Relaxed structures: Y2GeMoO8

In Y2GeMoO8, every Ge atom was replaced by Si, Ti or Sn. Each began in the structure of Y2GeMoO8, and the atoms and the lattice relaxed within its symmetry.

Y2GeMoO8 (I-4), relaxed in AM05 (VASP):
{"group": "I-4", "cell": {"a": 5.081, "c": 10.978}, "sites": [["Ge", "2b", 0, 0, 0.5], ["Mo", "2d", 0, 0.5, 0.75], ["O", "8g", 0.1576, 0.7586, 0.8324], ["O", "8g", 0.1693, 0.243, 0.4126], ["Y", "2a", 0, 0, 0], ["Y", "2c", 0, 0.5, 0.25]]}

Y2GeMoO8 (I-4), relaxed in r2SCAN-L (VASP):
{"group": "I-4", "cell": {"a": 5.102, "c": 11.027}, "sites": [["Ge", "2b", 0, 0, 0.5], ["Mo", "2d", 0, 0.5, 0.75], ["O", "8g", 0.1575, 0.7591, 0.8322], ["O", "8g", 0.1691, 0.2429, 0.4128], ["Y", "2a", 0, 0, 0], ["Y", "2c", 0, 0.5, 0.25]]}

Y2SiMoO8 (I-4), relaxed in AM05 (VASP):
{"group": "I-4", "cell": {"a": 5.022, "c": 10.942}, "sites": [["Mo", "2d", 0, 0.5, 0.75], ["O", "8g", 0.1513, 0.7676, 0.831], ["O", "8g", 0.1586, 0.2295, 0.4169], ["Si", "2b", 0, 0, 0.5], ["Y", "2a", 0, 0, 0], ["Y", "2c", 0, 0.5, 0.25]]}

Y2SiMoO8 (I-4), relaxed in r2SCAN-L (VASP):
{"group": "I-4", "cell": {"a": 5.037, "c": 10.989}, "sites": [["Mo", "2d", 0, 0.5, 0.75], ["O", "8g", 0.1506, 0.769, 0.8307], ["O", "8g", 0.1578, 0.2279, 0.4174], ["Si", "2b", 0, 0, 0.5], ["Y", "2a", 0, 0, 0], ["Y", "2c", 0, 0.5, 0.25]]}

Y2TiMoO8 (I-4), relaxed in PBEsol (our DFT code):
{"group": "I-4", "cell": {"a": 5.113, "c": 10.936}, "sites": [["Mo", "2d", 0, 0.5, 0.75], ["O", "8g", 0.1633, 0.749, 0.8349], ["O", "8g", 0.1713, 0.2529, 0.4106], ["Ti", "2b", 0, 0, 0.5], ["Y", "2a", 0, 0, 0], ["Y", "2c", 0, 0.5, 0.25]]}

Y2TiMoO8 (I-4), relaxed in r2SCAN (our DFT code):
{"group": "I-4", "cell": {"a": 5.138, "c": 11.02}, "sites": [["Mo", "2d", 0, 0.5, 0.75], ["O", "8g", 0.1613, 0.7482, 0.834], ["O", "8g", 0.1695, 0.2532, 0.4114], ["Ti", "2b", 0, 0, 0.5], ["Y", "2a", 0, 0, 0], ["Y", "2c", 0, 0.5, 0.25]]}

Y2TiMoO8 (I-4), relaxed in AM05 (VASP):
{"group": "I-4", "cell": {"a": 5.122, "c": 10.969}, "sites": [["Mo", "2d", 0, 0.5, 0.75], ["O", "8g", 0.1622, 0.7491, 0.8345], ["O", "8g", 0.1704, 0.2536, 0.4109], ["Ti", "2b", 0, 0, 0.5], ["Y", "2a", 0, 0, 0], ["Y", "2c", 0, 0.5, 0.25]]}

Y2TiMoO8 (I-4), relaxed in r2SCAN-L (VASP):
{"group": "I-4", "cell": {"a": 5.143, "c": 11.012}, "sites": [["Mo", "2d", 0, 0.5, 0.75], ["O", "8g", 0.1626, 0.7494, 0.8345], ["O", "8g", 0.1707, 0.2532, 0.411], ["Ti", "2b", 0, 0, 0.5], ["Y", "2a", 0, 0, 0], ["Y", "2c", 0, 0.5, 0.25]]}

Y2SnMoO8 (I-4), relaxed in PBEsol (our DFT code):
{"group": "I-4", "cell": {"a": 5.188, "c": 10.958}, "sites": [["Mo", "2d", 0, 0.5, 0.75], ["O", "8g", 0.1753, 0.7345, 0.8366], ["O", "8g", 0.1874, 0.2666, 0.4055], ["Sn", "2b", 0, 0, 0.5], ["Y", "2a", 0, 0, 0], ["Y", "2c", 0, 0.5, 0.25]]}

Y2SnMoO8 (I-4), relaxed in r2SCAN (our DFT code):
{"group": "I-4", "cell": {"a": 5.21, "c": 11.039}, "sites": [["Mo", "2d", 0, 0.5, 0.75], ["O", "8g", 0.1725, 0.7346, 0.8356], ["O", "8g", 0.1841, 0.2668, 0.4069], ["Sn", "2b", 0, 0, 0.5], ["Y", "2a", 0, 0, 0], ["Y", "2c", 0, 0.5, 0.25]]}

Y2SnMoO8 (I-4), relaxed in AM05 (VASP):
{"group": "I-4", "cell": {"a": 5.196, "c": 10.99}, "sites": [["Mo", "2d", 0, 0.5, 0.75], ["O", "8g", 0.1745, 0.7345, 0.8362], ["O", "8g", 0.1864, 0.2675, 0.406], ["Sn", "2b", 0, 0, 0.5], ["Y", "2a", 0, 0, 0], ["Y", "2c", 0, 0.5, 0.25]]}

Y2SnMoO8 (I-4), relaxed in r2SCAN-L (VASP):
{"group": "I-4", "cell": {"a": 5.216, "c": 11.034}, "sites": [["Mo", "2d", 0, 0.5, 0.75], ["O", "8g", 0.1741, 0.7354, 0.8361], ["O", "8g", 0.186, 0.267, 0.4062], ["Sn", "2b", 0, 0, 0.5], ["Y", "2a", 0, 0, 0], ["Y", "2c", 0, 0.5, 0.25]]}

Y2SiMoO8 (I-4), held on the lattice of Y2GeMoO8, relaxed in HSE06 (our DFT code):
{"group": "I-4", "cell": {"a": 5.084, "c": 11.036}, "sites": [["Mo", "2d", 0, 0.5, 0.75], ["O", "8g", 0.1453, 0.7642, 0.8297], ["O", "8g", 0.1526, 0.2299, 0.4184], ["Si", "2b", 0, 0, 0.5], ["Y", "2a", 0, 0, 0], ["Y", "2c", 0, 0.5, 0.25]]}

Y2SiMoO8 (I-4), held on the lattice of Y2GeMoO8, relaxed in PBEsol (our DFT code):
{"group": "I-4", "cell": {"a": 5.075, "c": 10.953}, "sites": [["Mo", "2d", 0, 0.5, 0.75], ["O", "8g", 0.1494, 0.7666, 0.8307], ["O", "8g", 0.1565, 0.2295, 0.4173], ["Si", "2b", 0, 0, 0.5], ["Y", "2a", 0, 0, 0], ["Y", "2c", 0, 0.5, 0.25]]}

Y2SiMoO8 (I-4), held on the lattice of Y2GeMoO8, relaxed in r2SCAN (our DFT code):
{"group": "I-4", "cell": {"a": 5.093, "c": 11.036}, "sites": [["Mo", "2d", 0, 0.5, 0.75], ["O", "8g", 0.1469, 0.7661, 0.83], ["O", "8g", 0.1537, 0.2287, 0.4182], ["Si", "2b", 0, 0, 0.5], ["Y", "2a", 0, 0, 0], ["Y", "2c", 0, 0.5, 0.25]]}

Y2SiMoO8 (I-4), held on the lattice of Y2GeMoO8, relaxed in AM05 (VASP):
{"group": "I-4", "cell": {"a": 5.081, "c": 10.978}, "sites": [["Mo", "2d", 0, 0.5, 0.75], ["O", "8g", 0.1488, 0.7664, 0.8305], ["O", "8g", 0.1558, 0.2301, 0.4175], ["Si", "2b", 0, 0, 0.5], ["Y", "2a", 0, 0, 0], ["Y", "2c", 0, 0.5, 0.25]]}

Y2SiMoO8 (I-4), held on the lattice of Y2GeMoO8, relaxed in r2SCAN-L (VASP):
{"group": "I-4", "cell": {"a": 5.102, "c": 11.027}, "sites": [["Mo", "2d", 0, 0.5, 0.75], ["O", "8g", 0.148, 0.7677, 0.8302], ["O", "8g", 0.1549, 0.2284, 0.418], ["Si", "2b", 0, 0, 0.5], ["Y", "2a", 0, 0, 0], ["Y", "2c", 0, 0.5, 0.25]]}
